Relaxed structures from a DFT study of AlH(CH3) adsorbed on Al-terminated θ-CuAl2(001) precovered with 6.8 CH3 per nm²

They can include metastable forms and reference structures, such as a clean host or a free molecule. Learned potentials proposed many of the starting structures, and made any amorphous part.

A slab (Al65C11Cu24H34), relaxed in rev-vdW-DF2 with the first 48 atoms held:
134
Lattice="12.0884 0 0 0 12.0884 0 0 0 25" pbc="T T F"
Al 3.979 0.957 6
Al 10.023 0.957 6
Al 0.957 2.065 6
Al 7.001 2.065 6
Al 5.088 3.979 6
Al 11.132 3.979 6
Al 2.065 5.088 6
Al 8.11 5.088 6
Al 3.979 7.001 6
Al 10.023 7.001 6
Al 0.957 8.11 6
Al 7.001 8.11 6
Al 5.088 10.023 6
Al 11.132 10.023 6
Al 2.065 11.132 6
Al 8.11 11.132 6
Cu 0 0 7.218
Cu 6.044 0 7.218
Cu 3.022 3.022 7.218
Cu 9.066 3.022 7.218
Cu 0 6.044 7.218
Cu 6.044 6.044 7.218
Cu 3.022 9.066 7.218
Cu 9.066 9.066 7.218
Al 2.065 0.957 8.435
Al 8.11 0.957 8.435
Al 5.088 2.065 8.435
Al 11.132 2.065 8.435
Al 0.957 3.979 8.435
Al 7.001 3.979 8.435
Al 3.979 5.088 8.435
Al 10.023 5.088 8.435
Al 2.065 7.001 8.435
Al 8.11 7.001 8.435
Al 5.088 8.11 8.435
Al 11.132 8.11 8.435
Al 0.957 10.023 8.435
Al 7.001 10.023 8.435
Al 3.979 11.132 8.435
Al 10.023 11.132 8.435
Cu 0 0 9.653
Cu 6.044 0 9.653
Cu 3.022 3.022 9.653
Cu 9.066 3.022 9.653
Cu 0 6.044 9.653
Cu 6.044 6.044 9.653
Cu 3.022 9.066 9.653
Cu 9.066 9.066 9.653
Al 9.942 6.951 10.738
Al 0.976 2 10.831
Al 6.997 2.087 10.756
Al 11.138 3.91 10.836
Al 5.073 4.026 10.842
Al 2.131 5.13 10.803
Al 0.971 8.165 10.791
Al 5.106 10.008 10.759
Al 11.112 10.082 10.817
Al 8.171 11.209 10.829
Al 3.929 0.896 10.852
Al 8.039 5.037 10.885
Al 4.059 7.05 10.898
Al 7.027 8.057 10.869
Al 10.059 0.994 10.979
Al 2.045 11.118 11.002
Cu 6.062 0.014 12.052
Cu 3.033 3.018 12.099
Cu 12.074 6.021 12.064
Cu 3.082 9.101 12.144
Cu 9.065 9.096 12.094
Cu 9.038 3.036 12.153
Cu 6.058 6.045 12.248
Cu 12.085 12.057 12.233
Al 5.253 2.25 12.914
Al 11.261 8.21 12.879
Al 6.874 9.87 12.915
Al 0.894 3.885 13.006
Al 9.851 5.311 12.993
Al 2.3 6.911 12.989
Al 7.77 1.284 13.39
Al 4.352 10.852 13.389
Al 1.716 1.315 13.453
Al 10.983 2.037 13.451
Al 4.165 4.819 13.547
Al 1.164 9.989 13.533
Al 10.426 10.689 13.518
Al 7.212 4.184 13.607
Al 8.002 7.253 13.57
Al 4.96 7.962 13.583
Al 0.362 6.074 14.542
H 0.976 4.461 14.659
H 4.77 0.411 15.32
C 7.716 0.672 15.284
C 4.446 11.449 15.288
H 7.415 11.703 15.322
C 1.936 1.465 15.427
C 10.747 2.33 15.422
C 4.057 4.41 15.505
C 8.057 7.759 15.507
C 1.433 9.831 15.508
C 10.207 10.658 15.495
C 7.488 4.317 15.588
C 4.633 7.801 15.554
H 2.989 1.533 15.725
H 1.442 2.396 15.742
H 9.715 2.606 15.671
H 11.398 3.167 15.722
H 9.109 7.981 15.744
H 6.921 1.249 15.782
H 4.542 3.455 15.757
H 2.992 4.328 15.774
H 3.635 7.41 15.799
H 7.463 8.652 15.753
H 2.457 9.528 15.758
H 9.162 10.535 15.8
H 5.236 10.855 15.773
H 8.64 0.795 15.856
H 8.501 4.649 15.858
H 0.759 9.036 15.862
H 10.771 9.792 15.869
H 3.526 11.347 15.872
H 1.467 0.634 15.97
H 11.04 1.462 16.03
H 6.768 5.019 16.03
H 5.384 7.141 16.011
H 4.735 8.79 16.025
H 10.613 11.556 15.979
H 7.316 3.335 16.056
H 4.506 5.195 16.125
H 1.186 10.74 16.074
H 7.731 6.941 16.162
C 11.745 6.461 16.342
H 11.186 7.405 16.392
H 11.075 5.648 16.664
H 0.497 6.518 17.051

A slab (Al65C11Cu24H34), relaxed in rev-vdW-DF2 with the first 48 atoms held:
134
Lattice="12.0884 0 0 0 12.0884 0 0 0 25" pbc="T T F"
Al 3.979 0.957 6
Al 10.023 0.957 6
Al 0.957 2.065 6
Al 7.001 2.065 6
Al 5.088 3.979 6
Al 11.132 3.979 6
Al 2.065 5.088 6
Al 8.11 5.088 6
Al 3.979 7.001 6
Al 10.023 7.001 6
Al 0.957 8.11 6
Al 7.001 8.11 6
Al 5.088 10.023 6
Al 11.132 10.023 6
Al 2.065 11.132 6
Al 8.11 11.132 6
Cu 0 0 7.218
Cu 6.044 0 7.218
Cu 3.022 3.022 7.218
Cu 9.066 3.022 7.218
Cu 0 6.044 7.218
Cu 6.044 6.044 7.218
Cu 3.022 9.066 7.218
Cu 9.066 9.066 7.218
Al 2.065 0.957 8.435
Al 8.11 0.957 8.435
Al 5.088 2.065 8.435
Al 11.132 2.065 8.435
Al 0.957 3.979 8.435
Al 7.001 3.979 8.435
Al 3.979 5.088 8.435
Al 10.023 5.088 8.435
Al 2.065 7.001 8.435
Al 8.11 7.001 8.435
Al 5.088 8.11 8.435
Al 11.132 8.11 8.435
Al 0.957 10.023 8.435
Al 7.001 10.023 8.435
Al 3.979 11.132 8.435
Al 10.023 11.132 8.435
Cu 0 0 9.653
Cu 6.044 0 9.653
Cu 3.022 3.022 9.653
Cu 9.066 3.022 9.653
Cu 0 6.044 9.653
Cu 6.044 6.044 9.653
Cu 3.022 9.066 9.653
Cu 9.066 9.066 9.653
Al 9.942 6.95 10.738
Al 0.976 2 10.83
Al 6.997 2.087 10.755
Al 11.138 3.91 10.836
Al 5.073 4.026 10.842
Al 2.131 5.13 10.803
Al 0.972 8.163 10.792
Al 5.106 10.008 10.759
Al 11.112 10.08 10.818
Al 8.171 11.208 10.829
Al 3.929 0.896 10.852
Al 8.038 5.037 10.886
Al 4.059 7.049 10.899
Al 7.028 8.056 10.869
Al 10.059 0.993 10.979
Al 2.045 11.118 11.002
Cu 6.062 0.013 12.052
Cu 3.033 3.016 12.099
Cu 12.075 6.019 12.065
Cu 3.082 9.101 12.144
Cu 9.065 9.095 12.094
Cu 9.039 3.035 12.152
Cu 6.058 6.045 12.248
Cu 12.084 12.055 12.233
Al 5.256 2.249 12.914
Al 11.261 8.208 12.88
Al 6.874 9.869 12.914
Al 0.894 3.881 13.004
Al 9.851 5.309 12.994
Al 2.3 6.911 12.992
Al 7.773 1.28 13.387
Al 4.354 10.85 13.391
Al 1.718 1.31 13.45
Al 10.984 2.035 13.45
Al 4.165 4.818 13.546
Al 1.163 9.988 13.532
Al 10.425 10.688 13.519
Al 7.214 4.184 13.608
Al 8.003 7.253 13.572
Al 4.96 7.961 13.584
Al 0.368 6.067 14.543
H 0.976 4.453 14.658
H 4.774 0.412 15.319
C 7.722 0.667 15.281
C 4.45 11.449 15.289
H 7.416 11.7 15.319
C 1.944 1.459 15.423
C 10.747 2.327 15.421
C 4.056 4.406 15.504
C 8.053 7.758 15.509
C 1.432 9.83 15.507
C 10.209 10.651 15.495
C 7.49 4.316 15.589
C 4.632 7.802 15.555
H 2.997 1.552 15.714
H 1.429 2.376 15.745
H 9.715 2.602 15.67
H 11.397 3.164 15.722
H 8.649 0.785 15.85
H 6.931 1.248 15.781
H 4.564 3.464 15.76
H 2.992 4.298 15.766
H 3.63 7.422 15.799
H 9.105 7.971 15.751
H 7.465 8.656 15.752
H 2.459 9.537 15.758
H 9.164 10.533 15.802
H 5.242 10.857 15.774
H 8.499 4.661 15.859
H 0.765 9.027 15.859
H 10.769 9.78 15.866
H 3.533 11.347 15.875
H 1.5 0.615 15.967
H 11.04 1.458 16.028
H 6.761 5.008 16.032
H 5.375 7.133 16.011
H 4.746 8.789 16.027
H 10.622 11.545 15.982
H 7.332 3.331 16.054
H 4.48 5.204 16.127
H 1.175 10.735 16.074
H 7.717 6.941 16.162
C 11.737 6.446 16.339
H 11.189 7.396 16.392
H 11.056 5.638 16.648
H 0.483 6.487 17.057

A slab (Al65C11Cu24H34), relaxed in rev-vdW-DF2 with the first 48 atoms held:
134
Lattice="12.0884 0 0 0 12.0884 0 0 0 25" pbc="T T F"
Al 3.979 0.957 6
Al 10.023 0.957 6
Al 0.957 2.065 6
Al 7.001 2.065 6
Al 5.088 3.979 6
Al 11.132 3.979 6
Al 2.065 5.088 6
Al 8.11 5.088 6
Al 3.979 7.001 6
Al 10.023 7.001 6
Al 0.957 8.11 6
Al 7.001 8.11 6
Al 5.088 10.023 6
Al 11.132 10.023 6
Al 2.065 11.132 6
Al 8.11 11.132 6
Cu 0 0 7.218
Cu 6.044 0 7.218
Cu 3.022 3.022 7.218
Cu 9.066 3.022 7.218
Cu 0 6.044 7.218
Cu 6.044 6.044 7.218
Cu 3.022 9.066 7.218
Cu 9.066 9.066 7.218
Al 2.065 0.957 8.435
Al 8.11 0.957 8.435
Al 5.088 2.065 8.435
Al 11.132 2.065 8.435
Al 0.957 3.979 8.435
Al 7.001 3.979 8.435
Al 3.979 5.088 8.435
Al 10.023 5.088 8.435
Al 2.065 7.001 8.435
Al 8.11 7.001 8.435
Al 5.088 8.11 8.435
Al 11.132 8.11 8.435
Al 0.957 10.023 8.435
Al 7.001 10.023 8.435
Al 3.979 11.132 8.435
Al 10.023 11.132 8.435
Cu 0 0 9.653
Cu 6.044 0 9.653
Cu 3.022 3.022 9.653
Cu 9.066 3.022 9.653
Cu 0 6.044 9.653
Cu 6.044 6.044 9.653
Cu 3.022 9.066 9.653
Cu 9.066 9.066 9.653
Al 6.994 8.152 10.735
Al 3.94 0.905 10.802
Al 10.038 0.97 10.819
Al 0.947 2.068 10.768
Al 5.109 3.922 10.792
Al 11.105 3.971 10.821
Al 2.084 5.1 10.841
Al 8.114 5.054 10.848
Al 3.968 6.996 10.836
Al 10.03 6.986 10.777
Al 5.066 10.052 10.801
Al 8.116 11.137 10.804
Al 7.064 1.987 10.888
Al 0.959 8.121 10.9
Al 11.179 10.006 10.88
Al 2.074 11.141 10.864
Cu 0.013 0.028 12.118
Cu 3.013 3.001 12.1
Cu 12.054 6.02 12.126
Cu 3.085 9.087 12.123
Cu 9.099 9.097 12.08
Cu 9.127 2.964 12.18
Cu 5.948 5.933 12.212
Cu 6.094 11.983 12.164
Al 5.173 2 12.939
Al 0.756 3.803 12.941
Al 8.325 6.907 12.857
Al 5.384 8.238 12.93
Al 9.829 11.331 12.934
Al 2.126 6.936 13.067
Al 1.028 10.046 13.149
Al 7.088 3.851 13.173
Al 1.718 1.29 13.414
Al 10.878 7.831 13.396
Al 10.226 4.817 13.529
Al 4.477 10.67 13.542
Al 7.915 1.076 13.596
Al 10.931 1.8 13.611
Al 4.366 4.456 13.598
Al 7.333 10.101 13.588
Al 6.664 6.096 14.646
H 7.338 4.492 14.775
C 2.276 6.719 15.032
C 0.779 10.121 15.114
C 2.209 1.34 15.346
H 2.095 5.697 15.391
H 3.223 7.091 15.45
H 1.464 7.348 15.429
C 10.634 7.952 15.375
H 11.868 10.49 15.378
H 3.293 1.27 15.512
C 7.422 1.445 15.515
C 10.243 4.675 15.526
C 7.775 10.111 15.541
C 4.339 10.811 15.525
H 1.504 10.871 15.45
C 10.92 1.403 15.578
C 4.273 4.292 15.601
H 9.685 7.455 15.619
H 6.334 1.366 15.671
H 1.879 2.33 15.697
H 10.551 8.992 15.709
H 0.974 9.197 15.667
H 11.286 0.381 15.756
H 7.734 2.447 15.848
H 3.339 3.757 15.825
H 8.727 10.617 15.763
H 9.86 3.7 15.851
H 11.258 4.8 15.938
H 11.431 7.456 15.947
H 7.875 9.064 15.86
H 4.725 9.867 15.943
H 3.32 10.947 15.899
H 4.96 11.631 15.913
H 1.706 0.595 15.973
H 9.928 1.488 16.039
H 5.104 3.669 15.967
H 9.602 5.45 15.967
H 11.595 2.097 16.101
H 7.904 0.704 16.171
H 4.258 5.226 16.171
H 6.989 10.577 16.15
C 6.419 6.741 16.491
H 5.611 7.483 16.579
H 7.349 7.216 16.84
H 6.198 5.895 17.157

A slab (Al64C10Cu24H30), relaxed in rev-vdW-DF2 with the first 48 atoms held:
128
Lattice="12.0884 0 0 0 12.0884 0 0 0 25" pbc="T T F"
Al 3.979 0.957 6
Al 10.023 0.957 6
Al 0.957 2.065 6
Al 7.001 2.065 6
Al 5.088 3.979 6
Al 11.132 3.979 6
Al 2.065 5.088 6
Al 8.11 5.088 6
Al 3.979 7.001 6
Al 10.023 7.001 6
Al 0.957 8.11 6
Al 7.001 8.11 6
Al 5.088 10.023 6
Al 11.132 10.023 6
Al 2.065 11.132 6
Al 8.11 11.132 6
Cu 0 0 7.218
Cu 6.044 0 7.218
Cu 3.022 3.022 7.218
Cu 9.066 3.022 7.218
Cu 0 6.044 7.218
Cu 6.044 6.044 7.218
Cu 3.022 9.066 7.218
Cu 9.066 9.066 7.218
Al 2.065 0.957 8.435
Al 8.11 0.957 8.435
Al 5.088 2.065 8.435
Al 11.132 2.065 8.435
Al 0.957 3.979 8.435
Al 7.001 3.979 8.435
Al 3.979 5.088 8.435
Al 10.023 5.088 8.435
Al 2.065 7.001 8.435
Al 8.11 7.001 8.435
Al 5.088 8.11 8.435
Al 11.132 8.11 8.435
Al 0.957 10.023 8.435
Al 7.001 10.023 8.435
Al 3.979 11.132 8.435
Al 10.023 11.132 8.435
Cu 0 0 9.653
Cu 6.044 0 9.653
Cu 3.022 3.022 9.653
Cu 9.066 3.022 9.653
Cu 0 6.044 9.653
Cu 6.044 6.044 9.653
Cu 3.022 9.066 9.653
Cu 9.066 9.066 9.653
Al 2.142 5.125 10.727
Al 9.947 6.964 10.728
Al 3.922 0.877 10.837
Al 0.982 2.003 10.849
Al 6.997 2.084 10.756
Al 11.141 3.921 10.82
Al 0.949 8.167 10.82
Al 5.092 10.005 10.756
Al 11.107 10.085 10.849
Al 8.167 11.211 10.836
Al 5.068 4.032 10.855
Al 8.04 5.052 10.887
Al 4.049 7.037 10.887
Al 7.021 8.056 10.855
Al 10.061 0.997 11.015
Al 2.028 11.091 11.015
Cu 6.044 0 12.057
Cu 3.036 2.994 12.096
Cu 0 6.045 12.062
Cu 9.055 9.096 12.096
Cu 9.04 3.048 12.157
Cu 3.05 9.041 12.157
Cu 0.001 0.001 12.272
Cu 6.045 6.044 12.254
Al 5.242 2.245 12.912
Al 6.848 9.844 12.912
Al 0.886 3.973 12.962
Al 9.863 5.343 12.973
Al 2.226 6.745 12.974
Al 11.205 8.117 12.962
Al 7.756 1.29 13.388
Al 4.334 10.798 13.389
Al 1.653 1.436 13.535
Al 10.969 2.131 13.516
Al 1.121 9.958 13.518
Al 10.438 10.654 13.536
Al 7.205 4.19 13.599
Al 4.101 4.829 13.586
Al 7.99 7.26 13.587
Al 4.886 7.898 13.599
H 4.705 0.396 15.297
C 7.694 0.658 15.274
C 4.395 11.43 15.276
H 7.386 11.691 15.295
C 1.894 1.435 15.509
C 10.691 2.378 15.483
C 4.024 4.355 15.529
C 8.071 7.738 15.529
C 1.402 9.71 15.484
C 10.198 10.659 15.51
C 7.456 4.318 15.582
C 4.637 7.771 15.582
H 9.647 2.591 15.741
H 2.445 9.486 15.737
H 6.9 1.233 15.775
H 2.943 1.545 15.806
H 11.291 3.258 15.773
H 4.542 3.417 15.778
H 2.958 4.228 15.784
H 9.136 7.878 15.779
H 7.543 8.67 15.78
H 0.794 8.838 15.779
H 9.15 10.542 15.807
H 5.188 10.853 15.778
H 8.616 0.767 15.852
H 1.34 2.299 15.905
H 8.461 4.662 15.865
H 3.635 7.42 15.867
H 10.759 9.802 15.909
H 3.471 11.322 15.852
H 1.487 0.529 15.979
H 7.292 3.332 16.043
H 6.721 5.009 16.017
H 5.378 7.085 16.016
H 4.795 8.758 16.041
H 10.597 11.571 15.975
H 11.041 1.532 16.091
H 1.065 10.561 16.093
H 4.428 5.149 16.169
H 7.679 6.94 16.172
